Relaxed surfaces of Th2Ca6HfSc15O32 (Pm)

Miller indices refer to the conventional cell with roughly a = 9.5 Å, b = 6.3 Å, c = 11.2 Å, beta = 90.0°. A slab's termination, or an adsorbate's site, needn't be the most stable one. Unless it was free, the lattice is the bulk crystal's, which may come from another functional.

A (001) slab (6 Ca, 1 Hf, 32 O, 15 Sc and 2 Th atoms), relaxed in r2SCAN with the first 24 atoms held:
56
Lattice="6.3083 0 0 0 9.5033 0 0 0 26.1058" pbc="T T F"
O 0 5.545 11.077
O 3.154 5.541 11.083
Sc 0 0.753 11.432
Sc 3.154 0.753 11.433
Sc 1.576 4.106 11.484
Sc 4.732 4.106 11.484
Ca 1.585 7.203 11.922
Ca 4.724 7.203 11.922
O 0 2.769 12.144
O 3.154 2.771 12.151
O 1.575 0.152 12.643
O 4.733 0.152 12.643
O 1.55 4.965 13.401
O 4.758 4.965 13.401
O 0 7.478 13.896
O 3.154 7.498 13.893
Ca 1.582 2.4 14.076
Ca 4.726 2.4 14.076
Sc 1.592 8.836 14.55
Sc 4.717 8.836 14.55
Hf 0 5.539 14.628
Sc 3.154 5.534 14.626
O 0 0.778 14.936
O 3.154 0.776 14.935
O 0 0.061 7.984
O 3.154 0.06 7.983
Th 0 2.222 8.408
Th 3.154 2.22 8.4
O 1.578 6.726 8.627
O 4.73 6.726 8.627
Sc 0 5.582 9.038
Sc 3.154 5.58 9.039
Sc 1.577 8.709 8.998
Sc 4.732 8.709 8.998
O 1.577 3.978 9.334
O 4.731 3.978 9.334
O 1.579 1.229 10.006
O 4.729 1.229 10.006
O 0 8.381 10.512
O 3.154 8.381 10.512
O 0 3.654 15.448
O 3.154 3.653 15.465
O 1.551 6.056 15.955
O 4.757 6.056 15.955
O 1.578 8.769 16.772
O 4.731 8.769 16.772
Sc 0 0.844 16.956
Sc 3.154 0.857 16.961
Sc 1.589 4.055 17.105
Sc 4.719 4.055 17.105
Ca 3.154 7.048 17.341
O 1.575 2.002 17.389
O 4.734 2.002 17.389
Ca 0 7.043 17.418
O 0 4.88 17.989
O 3.154 4.905 17.992

A (001) slab (6 Ca, 1 Hf, 32 O, 15 Sc and 2 Th atoms), relaxed in r2SCAN with the first 24 atoms held:
56
Lattice="6.3083 0 0 0 9.5033 0 0 0 26.0906" pbc="T T F"
O 1.58 8.712 11.066
O 4.728 8.712 11.066
Sc 0 0.644 11.398
Sc 3.154 0.653 11.406
Sc 1.59 3.991 11.378
Sc 4.718 3.991 11.378
Ca 3.154 7.096 11.938
Ca 0 7.111 11.976
O 1.572 1.989 12.079
O 4.737 1.989 12.079
O 0 4.437 12.704
O 3.154 4.451 12.704
O 0 9.418 13.447
O 3.154 9.429 13.452
O 1.579 6.784 13.839
O 4.73 6.784 13.839
Th 0 2.338 14.053
Th 3.154 2.336 14.06
Sc 0 5.497 14.631
Sc 3.154 5.503 14.633
Sc 1.577 8.705 14.661
Sc 4.731 8.705 14.661
O 1.578 3.99 15.026
O 4.73 3.99 15.026
O 1.552 4.702 7.996
O 4.756 4.702 7.996
Ca 1.582 2.463 8.617
Ca 4.727 2.463 8.617
O 0 7.495 8.619
O 3.154 7.507 8.665
Sc 3.154 5.466 8.94
Hf 0 5.474 8.954
Sc 1.59 8.701 9.016
Sc 4.718 8.701 9.016
O 0 0.761 9.277
O 3.154 0.753 9.273
O 0 3.534 10.002
O 3.154 3.518 10.011
O 1.539 5.864 10.541
O 4.769 5.864 10.541
O 1.577 1.133 15.496
O 4.731 1.133 15.496
O 0 8.248 16.007
O 3.154 8.247 16.008
O 0 5.535 16.769
O 3.154 5.536 16.77
Sc 1.577 3.985 17.097
Sc 4.731 3.985 17.097
Sc 0 0.682 17.186
Sc 3.154 0.681 17.187
O 0 2.764 17.335
O 3.154 2.764 17.332
Ca 1.577 7.24 17.448
Ca 4.732 7.24 17.448
O 1.577 9.404 18.073
O 4.731 9.404 18.073

A (100) slab (12 Ca, 2 Hf, 64 O, 30 Sc and 4 Th atoms), relaxed in r2SCAN with the first 64 atoms held:
112
Lattice="6.3083 0 0 0 11.2287 0 0 0 34.5669" pbc="T T F"
O 1.579 7.612 12.197
O 4.73 7.612 12.197
Ca 0 9.475 12.522
Ca 3.154 9.513 12.508
Ca 1.585 3.892 12.613
Ca 4.724 3.892 12.613
O 0 1.918 12.889
O 3.154 1.92 12.908
O 0 5.362 13.736
O 3.154 5.362 13.734
Sc 1.577 6.791 14.118
Sc 4.731 6.791 14.118
O 1.58 10.385 14.123
O 4.728 10.385 14.123
Sc 1.592 1.264 14.247
Sc 4.717 1.264 14.247
O 0 8.004 14.83
O 3.154 8 14.841
O 1.575 3.171 15.065
O 4.733 3.171 15.065
Sc 3.154 10.046 15.567
Sc 0 10.054 15.559
O 0 0.879 15.692
O 3.154 0.88 15.69
Sc 0 4.383 15.665
Sc 3.154 4.382 15.665
O 1.578 5.834 16.077
O 4.73 5.834 16.077
O 1.572 9.374 16.904
O 4.737 9.374 16.904
Ca 1.582 1.739 17.313
Ca 4.726 1.739 17.313
Th 0 7.4 17.254
Th 3.154 7.393 17.252
O 0 3.672 17.682
O 3.154 3.664 17.683
O 0 0.306 18.532
O 3.154 0.284 18.518
O 1.578 6.428 18.906
O 4.73 6.428 18.906
Sc 1.59 10.075 18.906
Sc 4.718 10.075 18.906
Sc 1.576 4.332 19.018
Sc 4.732 4.332 19.018
O 0 8.749 19.352
O 3.154 8.75 19.366
O 1.55 2.415 19.878
O 4.758 2.415 19.878
Sc 3.154 1.191 20.448
Sc 0 6.823 20.413
Sc 3.154 6.821 20.42
Hf 0 1.189 20.452
O 0 4.74 20.457
O 3.154 4.734 20.453
O 1.544 10.956 20.834
O 4.765 10.956 20.834
O 1.579 7.616 21.7
O 4.73 7.616 21.7
Ca 0 9.479 22.026
Ca 3.154 9.517 22.011
Ca 1.585 3.896 22.116
Ca 4.724 3.896 22.116
O 0 1.921 22.392
O 3.154 1.924 22.411
Ca 1.587 1.877 7.998
Ca 4.722 1.877 7.998
O 0 3.493 8.395
O 3.154 3.496 8.396
O 0 0.345 9.025
O 3.154 0.309 9.009
Sc 1.577 4.416 9.515
Sc 4.731 4.416 9.515
O 1.58 6.421 9.537
O 4.728 6.421 9.537
Sc 1.588 10.053 9.508
Sc 4.72 10.053 9.508
O 0 8.957 10.048
O 3.154 8.959 10.078
O 1.565 2.412 10.487
O 4.744 2.412 10.487
Sc 0 6.887 10.694
Sc 3.154 6.879 10.711
Hf 0 1.248 10.947
Sc 3.154 1.244 10.952
O 0 4.75 10.982
O 3.154 4.746 10.984
O 1.547 11.006 11.339
O 4.761 11.006 11.339
O 0 5.396 23.239
O 3.154 5.396 23.236
O 1.581 10.365 23.62
O 4.727 10.365 23.62
Sc 1.577 6.844 23.666
Sc 4.731 6.844 23.666
Sc 1.591 1.292 23.883
Sc 4.717 1.292 23.883
O 0 7.991 24.313
O 3.154 7.985 24.325
O 1.575 3.299 24.419
O 4.733 3.299 24.419
Sc 0 4.407 25.023
Sc 3.154 4.405 25.021
O 0 0.873 25.06
O 3.154 0.867 25.08
Sc 0 10.13 25.086
Sc 3.154 10.119 25.091
O 1.579 5.727 25.665
O 4.729 5.727 25.665
O 1.575 9.327 26.319
O 4.733 9.327 26.319
Th 0 7.496 26.688
Th 3.154 7.488 26.692

A (101) slab (12 Ca, 2 Hf, 64 O, 30 Sc and 4 Th atoms), relaxed in r2SCAN with the first 46 atoms held:
112
Lattice="6.3083 0 0 0 14.7134 0 0 0 30.1251" pbc="T T F"
O 0 9.474 12.025
O 3.154 9.472 12.024
Ca 1.585 7.626 12.118
Ca 4.724 7.626 12.118
Hf 0 4.485 12.596
Sc 3.154 4.483 12.591
Sc 1.59 1.697 12.928
Sc 4.718 1.697 12.928
Th 0 13.301 13.395
Th 3.154 13.295 13.399
O 1.578 11.346 13.508
O 4.73 11.346 13.508
O 0 6.297 13.604
O 3.154 6.311 13.617
O 1.544 3.615 13.832
O 4.765 3.615 13.832
O 0 0.973 14.126
O 3.154 0.983 14.136
Sc 0 9.972 14.131
Sc 3.154 9.971 14.132
O 1.575 8.66 14.456
O 4.733 8.66 14.456
Sc 1.592 6.675 15.063
Sc 4.717 6.675 15.063
O 1.578 13.627 15.285
O 4.73 13.627 15.285
Ca 0 3.257 15.696
Ca 3.154 3.277 15.66
O 0 10.732 16.13
O 3.154 10.727 16.136
Sc 0 0.188 16.18
Sc 3.154 0.191 16.186
O 1.58 4.986 16.33
O 4.728 4.986 16.33
O 0 7.315 16.415
O 3.154 7.314 16.413
O 1.579 1.624 16.65
O 4.73 1.624 16.65
Sc 1.576 12.099 16.724
Sc 4.732 12.099 16.724
Ca 1.582 9.018 17.097
Ca 4.726 9.018 17.097
Sc 0 5.661 17.639
O 0 13.34 17.559
O 3.154 13.333 17.56
Sc 3.154 5.66 17.651
Sc 1.578 0.423 7.969
O 4.732 7.549 8.239
O 1.578 7.56 8.214
Ca 3.162 11.85 8.599
Ca 6.301 11.847 8.595
Sc 0 8.551 8.938
Sc 3.156 8.55 8.936
O 0.169 1.237 9.068
O 2.995 1.236 9.056
O 3.165 4.575 9.125
O 6.302 4.574 9.122
O 1.578 13.533 9.104
O 4.732 13.385 9.224
O 4.731 10.165 9.346
Sc 1.578 5.891 9.427
O 1.578 10.171 9.367
Ca 4.736 2.765 9.544
Sc 4.732 5.864 9.474
Ca 1.593 2.958 9.93
Sc 6.238 14.293 10.349
O 0.017 7.185 10.386
O 3.14 7.181 10.384
Sc 3.226 14.302 10.353
O 0.022 12.185 11.175
O 3.133 12.187 11.178
Sc 1.577 10.789 11.395
Sc 4.732 10.807 11.387
O 1.561 5.056 11.453
O 4.749 5.135 11.502
O 3.157 2.516 11.73
O 6.305 2.546 11.722
O 1.575 14.578 11.861
O 4.735 14.581 11.872
O 0.013 3.622 18.41
O 3.14 3.627 18.422
O 4.759 11.106 18.499
O 1.553 11.205 18.57
Sc 1.577 2.264 18.682
Sc 4.731 2.322 18.708
O 3.162 8.653 18.928
O 6.297 8.683 18.919
O 1.573 5.993 19.037
O 4.734 5.984 19.05
Ca 4.731 13.793 19.209
O 3.163 0.925 19.298
O 6.298 0.928 19.301
Ca 1.588 13.624 19.632
Sc 3.155 10.591 19.831
Hf 0 10.597 19.858
Sc 1.589 7.871 20.247
Sc 4.716 7.883 20.266
O 3.324 12.516 20.641
Th 3.162 4.783 20.694
Th 6.299 4.796 20.69
O 6.144 12.499 20.665
O 1.577 2.753 20.846
O 4.729 2.713 20.852
O 1.558 9.804 20.886
O 4.748 9.855 20.95
O 3.154 6.941 21.186
O 6.305 6.949 21.17
Sc 0.028 1.293 21.324
Sc 3.125 1.293 21.322
O 1.577 0.158 21.66
O 4.73 0.042 21.78
Sc 4.693 12.794 21.939

A (10-1) slab (12 Ca, 2 Hf, 64 O, 30 Sc and 4 Th atoms), relaxed in r2SCAN with the first 46 atoms held:
112
Lattice="6.3083 0 0 0 14.7074 0 0 0 30.1275" pbc="T T F"
Sc 1.576 0.655 12.388
Sc 4.732 0.655 12.388
O 1.58 8.437 12.563
O 4.728 8.437 12.563
Th 0 4.136 13.024
Th 3.154 4.132 13.018
Sc 3.154 7.246 13.447
Sc 0 7.257 13.445
O 0 11.342 13.405
O 3.154 11.332 13.422
O 0 0.036 13.75
O 3.154 0.034 13.743
O 1.578 2.326 13.657
O 4.73 2.326 13.657
O 1.572 5.868 14.032
O 4.737 5.868 14.032
Sc 1.592 9.966 14.02
Sc 4.717 9.966 14.02
Ca 1.585 13.027 14.47
Ca 4.724 13.027 14.47
O 0 8.738 14.874
O 3.154 8.74 14.873
Sc 3.154 1.648 15.066
Sc 0 1.654 15.062
O 0 3.81 15.497
O 3.154 3.801 15.508
O 1.575 10.893 15.877
O 4.733 10.893 15.877
Sc 1.59 5.111 16.013
Sc 4.718 5.111 16.013
O 0 13.424 16.278
O 3.154 13.425 16.276
O 1.579 1.428 16.556
O 4.73 1.428 16.556
O 3.154 6.458 16.646
O 0 6.466 16.671
Ca 1.582 8.347 16.667
Ca 4.726 8.347 16.667
Sc 0 11.43 17.117
Sc 3.154 11.429 17.117
Sc 1.577 14.267 17.492
Sc 4.731 14.267 17.492
Ca 0 2.639 18.009
Ca 3.154 2.677 18.022
O 1.544 4.536 18.054
O 4.765 4.536 18.054
Sc 3.154 7.951 8.194
O 3.154 9.946 8.409
O 0 10.124 8.449
Sc 1.57 11.225 8.734
Sc 4.739 11.225 8.734
O 1.582 1.932 8.857
O 4.727 1.932 8.857
O 0 4.796 9.222
O 3.154 4.84 9.169
O 0 12.726 9.411
O 3.154 12.71 9.374
O 1.749 7.589 9.461
O 4.56 7.589 9.461
Ca 1.584 14.537 9.495
Ca 4.724 14.537 9.495
Sc 0 2.808 9.686
Sc 3.154 2.823 9.669
Sc 1.577 5.617 10.177
Sc 4.732 5.617 10.177
Ca 0 8.689 10.4
O 1.568 10.761 10.787
O 4.74 10.761 10.787
Ca 3.154 8.879 10.917
O 0 0.929 11.026
O 3.154 0.909 11.022
O 1.586 3.642 11.213
O 4.723 3.642 11.213
Hf 0 12.038 11.444
Sc 3.154 12.109 11.434
O 0 6.116 11.631
O 3.154 6.07 11.679
O 1.544 13.315 11.858
O 4.764 13.315 11.858
O 3.154 9.461 17.964
O 0 9.638 18.143
O 1.575 12.268 18.421
O 4.734 12.268 18.421
Hf 0 5.932 18.7
Sc 3.154 5.962 18.7
O 3.154 0.048 18.771
O 0 0.082 18.767
O 1.539 7.211 19.022
O 4.77 7.211 19.022
Sc 1.701 9.477 19.604
Sc 4.607 9.477 19.604
O 1.57 2.309 19.785
O 4.739 2.309 19.785
Th 0 12.859 20.24
Th 3.154 12.593 20.399
Sc 3.154 1.049 20.707
O 0 5.276 20.694
Sc 0 1.13 20.756
O 3.154 5.275 20.764
O 3.154 8.555 20.802
O 0 8.688 20.866
O 1.576 14.427 21.148
O 4.732 14.427 21.148
Sc 1.594 3.731 21.222
Sc 4.714 3.731 21.222
O 1.437 11.114 21.15
O 4.872 11.114 21.15
Ca 1.594 7.059 21.455
Ca 4.714 7.059 21.455
O 3.154 2.719 21.938
O 0 2.769 21.964
Sc 0 10.122 22.148
